Relaxed structures from a DFT study of CH3NHCCH2 adsorbed on Co(0001)

They can include metastable forms and reference structures, such as a clean host or a free molecule. Learned potentials proposed many of the starting structures, and made any amorphous part.

A slab (C3Co64H6N, net moment 103 μB), relaxed in rev-vdW-DF2 with the first 32 atoms held:
74
Lattice="9.913 0 0 -4.9565 8.5849 0 0 0 22.5" pbc="T T F"
Co 0 1.431 6
Co 2.478 1.431 6
Co 4.957 1.431 6
Co 7.435 1.431 6
Co -1.239 3.577 6
Co 1.239 3.577 6
Co 3.717 3.577 6
Co 6.196 3.577 6
Co -2.478 5.723 6
Co 0 5.723 6
Co 2.478 5.723 6
Co 4.957 5.723 6
Co -3.717 7.87 6
Co -1.239 7.87 6
Co 1.239 7.87 6
Co 3.717 7.87 6
Co 1.239 0.715 8.001
Co 3.717 0.715 8.001
Co 6.196 0.715 8.001
Co 8.674 0.715 8.001
Co 0 2.862 8.001
Co 2.478 2.862 8.001
Co 4.957 2.862 8.001
Co 7.435 2.862 8.001
Co -1.239 5.008 8.001
Co 1.239 5.008 8.001
Co 3.717 5.008 8.001
Co 6.196 5.008 8.001
Co -2.478 7.154 8.001
Co 0 7.154 8.001
Co 2.478 7.154 8.001
Co 4.957 7.154 8.001
Co 0.009 1.423 10.047
Co 2.486 1.42 10.045
Co 4.953 1.42 10.034
Co 7.442 1.428 10.03
Co -1.232 3.567 10.03
Co 1.244 3.575 10.036
Co 3.724 3.575 10.036
Co 6.198 3.57 10.037
Co -2.474 5.717 10.017
Co 0.006 5.734 10.049
Co 2.486 5.72 10.034
Co 4.965 5.72 10.035
Co -3.703 7.87 10.046
Co 1.235 7.86 10.042
Co 3.724 7.866 10.036
Co -1.226 7.86 10.07
Co -1.243 4.977 11.947
Co 1.23 0.743 12.002
Co 6.214 0.732 11.95
Co 8.672 0.711 11.978
Co 3.696 0.752 12.035
Co -0.004 2.875 11.979
Co 2.484 2.887 11.975
Co 4.961 2.862 11.973
Co 7.436 2.86 11.981
Co 1.247 5.003 11.97
Co 3.724 5.011 11.978
Co 6.197 5.002 11.977
Co -2.514 7.093 12.022
Co 2.491 7.15 11.97
Co 4.954 7.15 11.977
Co 0.035 7.157 12.074
C -1.688 7.927 13.512
C 2.766 0.628 13.879
H 1.651 0.713 13.943
N -0.498 7.356 14.075
H -0.658 6.382 14.35
H 3.236 1.257 14.646
H 5.533 0.48 14.676
C 0.277 8.09 15.088
H 1.185 7.515 15.311
H -0.309 8.242 16.009

A slab (C3Co64H6N, net moment 103 μB), relaxed in rev-vdW-DF2 with the first 32 atoms held:
74
Lattice="9.913 0 0 -4.9565 8.5849 0 0 0 22.5" pbc="T T F"
Co 0 1.431 6
Co 2.478 1.431 6
Co 4.957 1.431 6
Co 7.435 1.431 6
Co -1.239 3.577 6
Co 1.239 3.577 6
Co 3.717 3.577 6
Co 6.196 3.577 6
Co -2.478 5.723 6
Co 0 5.723 6
Co 2.478 5.723 6
Co 4.957 5.723 6
Co -3.717 7.87 6
Co -1.239 7.87 6
Co 1.239 7.87 6
Co 3.717 7.87 6
Co 1.239 0.715 8.001
Co 3.717 0.715 8.001
Co 6.196 0.715 8.001
Co 8.674 0.715 8.001
Co 0 2.862 8.001
Co 2.478 2.862 8.001
Co 4.957 2.862 8.001
Co 7.435 2.862 8.001
Co -1.239 5.008 8.001
Co 1.239 5.008 8.001
Co 3.717 5.008 8.001
Co 6.196 5.008 8.001
Co -2.478 7.154 8.001
Co 0 7.154 8.001
Co 2.478 7.154 8.001
Co 4.957 7.154 8.001
Co 0.008 1.421 10.031
Co 2.483 1.428 10.036
Co 4.963 1.429 10.036
Co 7.437 1.424 10.037
Co -1.234 3.571 10.017
Co 1.245 3.588 10.048
Co 3.726 3.574 10.034
Co 6.205 3.574 10.035
Co -2.462 5.723 10.047
Co 2.475 5.714 10.041
Co 4.964 5.72 10.036
Co -3.708 7.862 10.047
Co -1.23 7.858 10.045
Co 1.237 7.859 10.033
Co 3.726 7.867 10.03
Co 0.013 5.714 10.07
Co -0.003 2.831 11.947
Co 2.498 7.171 11.95
Co 1.236 0.729 11.98
Co 3.724 0.741 11.975
Co 6.201 0.717 11.973
Co 8.676 0.714 11.981
Co 2.487 2.857 11.97
Co 4.964 2.865 11.978
Co 7.437 2.856 11.978
Co -1.273 4.947 12.023
Co 3.731 5.003 11.97
Co 6.194 5.004 11.977
Co -2.486 7.182 12.002
Co -0.02 7.191 12.035
Co 4.956 7.15 11.978
Co 1.275 5.011 12.073
C -0.444 5.779 13.514
C -0.943 7.065 13.882
H -2.057 7.152 13.947
N 0.748 5.209 14.075
H 0.59 4.235 14.349
H -0.471 7.694 14.648
H 1.826 6.92 14.668
C 1.525 5.947 15.084
H 2.433 5.372 15.308
H 0.941 6.103 16.005

A slab (C3Co64H6N, net moment 103 μB), relaxed in rev-vdW-DF2 with the first 32 atoms held:
74
Lattice="9.913 0 0 -4.9565 8.5849 0 0 0 22.5" pbc="T T F"
Co 0 1.431 6
Co 2.478 1.431 6
Co 4.957 1.431 6
Co 7.435 1.431 6
Co -1.239 3.577 6
Co 1.239 3.577 6
Co 3.717 3.577 6
Co 6.196 3.577 6
Co -2.478 5.723 6
Co 0 5.723 6
Co 2.478 5.723 6
Co 4.957 5.723 6
Co -3.717 7.87 6
Co -1.239 7.87 6
Co 1.239 7.87 6
Co 3.717 7.87 6
Co 1.239 0.715 8.001
Co 3.717 0.715 8.001
Co 6.196 0.715 8.001
Co 8.674 0.715 8.001
Co 0 2.862 8.001
Co 2.478 2.862 8.001
Co 4.957 2.862 8.001
Co 7.435 2.862 8.001
Co -1.239 5.008 8.001
Co 1.239 5.008 8.001
Co 3.717 5.008 8.001
Co 6.196 5.008 8.001
Co -2.478 7.154 8.001
Co 0 7.154 8.001
Co 2.478 7.154 8.001
Co 4.957 7.154 8.001
Co 0.006 1.441 10.048
Co 2.487 1.427 10.034
Co 4.966 1.427 10.036
Co 7.44 1.425 10.017
Co 1.236 3.567 10.041
Co 3.725 3.573 10.036
Co 6.212 3.577 10.046
Co -2.468 5.711 10.046
Co -0.002 5.712 10.034
Co 2.487 5.72 10.03
Co 4.966 5.715 10.047
Co -3.712 7.866 10.036
Co -1.232 7.867 10.037
Co 1.242 7.863 10.038
Co 3.725 7.859 10.03
Co -1.226 3.567 10.07
Co 8.671 0.683 11.947
Co 1.248 0.709 11.97
Co 3.726 0.718 11.978
Co 6.198 0.709 11.978
Co 7.4 2.801 12.023
Co 2.492 2.856 11.97
Co 4.956 2.857 11.977
Co -1.258 5.043 12.037
Co 1.259 5.024 11.95
Co 3.717 5.003 11.978
Co 6.189 5.035 12.001
Co -2.471 7.178 11.975
Co 0.005 7.154 11.973
Co 2.481 7.151 11.981
Co 4.954 7.167 11.98
Co 0.037 2.863 12.072
C -1.678 3.628 13.514
C -2.171 4.915 13.889
H 6.629 5.009 13.954
N -0.49 3.048 14.073
H -0.653 2.073 14.341
H 0.603 4.746 14.675
H -1.693 5.537 14.656
C 0.294 3.773 15.085
H 1.196 3.188 15.305
H -0.289 3.929 16.008
